Crystal record: YNiSiN (P4/nmm)

This crystal was derived from LaNiSiN (P4/nmm; itself a constructed crystal) by replacing La by Y.

The geometry is from r2SCAN (our DFT code, 500 eV cutoff) under symmetry constraints. Single-point runs followed with the hybrid HSE06 (our DFT code). Values from PBEsol (our DFT code) and the machine-learned potential SevenNet-l3i5 follow a separate relaxation.

Computing times, on virtual CPUs of a shared AMD EPYC server
Method | k-points | One run
r2SCAN (our DFT code) | 10×10×5 | 52 s on 1 CPU
PBEsol (our DFT code) | 10×10×5 | 33 s on 1 CPU
TPSS (VASP) | 10×10×5 | not given
HSE06 (our DFT code) | 8×8×4 | 64 s on 4 CPUs
SevenNet-l3i5 | n/a | under 1 s on 1 CPU
PBEsol+DMFT (w2dynamics) | 12×12×6 | not given
One run is the wall time to compute the 8-atom cell from scratch, at fixed geometry with those k-points, plus any analysis of its bands, orbitals and charges, which differs between methods. DMFT's k-points and times are for primitive cells, which can have fewer atoms, and one run covers its bands and all the iterations of its loop.

The properties listed below are for a state with no moment on Ni. The resistivity is only the part that phonons cause in a perfect, ordered crystal, by the Boltzmann equation with harmonic phonons and no thermal expansion. In tests, half of 74 compounds measured 1.1 to 2 times r2SCAN's value, or 1.2 to 2.1 times PBEsol's, in part from their defects. A quarter measured more, carbides often several times as much, and a few about a third less than was computed. The mean over directions is the inverse of the mean conductivity, and is near a polycrystal's value. HSE06 tends to make a metal's bands too wide and its moments too large, so a GGA is often nearer to measurement. The density of states is a broadened average over interpolated bands, and can be 20% or more from the value at the Fermi level itself.

Property | r2SCAN | HSE06 | PBEsol | SevenNet-l3i5
Formation energy (eV/atom) | −1.255 | n/a | −1.234 | −1.043
Volume per atom (Å³) | 13.53 | n/a | 13.30 | 14.17
Resistivity from phonons at 300 K (mean over directions), in μΩ cm | 27.4 | n/a | 24.8 | n/a
Bulk modulus (GPa) | n/a | n/a | 164 | 148
Density of states at E_F (states/eV per atom) | 0.36 | 0.28 | 0.36 | n/a
Shear modulus (GPa) | n/a | n/a | 82 | 40
Debye temperature from elasticity (K) | n/a | n/a | 520 | 370

It has no band gap in r2SCAN. It has none in HSE06 either. Dynamical mean-field theory (PBEsol+DMFT in w2dynamics; U = 8.9 eV and J = 0.93 eV on Ni d; a static U of 6 eV on N p) describes the paramagnet at 600 K. Such results depend on U and J, and some true Mott insulators stay metals. The paramagnet is a Fermi liquid. It has a mass enhancement of 1.1 and no large unscreened d moment.

At 0 K, r2SCAN finds no imaginary vibration in a supercell of 256 atoms.

Tetragonal, P4/nmm (No. 129, origin choice 1), with a = 3.633 Å, c = 8.201 Å
N 2c (0, 1/2, 0.374)
Si 2c (0, 1/2, 0.160)
Ni 2a (0, 0, 0)
Y 2c (1/2, 0, 0.346)